Relaxed structures: Fm-3m NiSi2(111) on Fm-3m DyH2(111)

1 cell of NiSi2(111) on 1 of DyH2(111), with [01-1] along [10-1]; the film is strained by −3.8% and −3.8% in the plane and +3.4% along its normal. The learned potential PET-MAD placed the film on the substrate, for up to three pairs of terminations. DFT then relaxed up to 6 Å on each side of the interface, with the rest of the substrate held and the rest of the film rigid, and the same atoms of each slab alone.

The strained slab of Fm-3m NiSi2(111) alone (4 Ni and 8 Si atoms), relaxed in r2SCAN+rVV10:
12
Lattice="3.6545 0 0 -1.8273 3.1649 0 0 0 25.6" pbc="T T F"
Si 0.012 2.107 7.305
Ni -1.815 3.161 8.073
Si 1.839 1.052 8.841
Si -1.813 3.16 10.358
Ni 1.842 1.05 11.211
Si 0.015 2.105 12.046
Si 1.833 1.055 13.542
Ni 0.005 2.108 14.373
Si -1.822 3.164 15.238
Si 0.003 2.112 16.747
Ni 0.002 0.002 17.542
Si 1.83 1.057 18.362
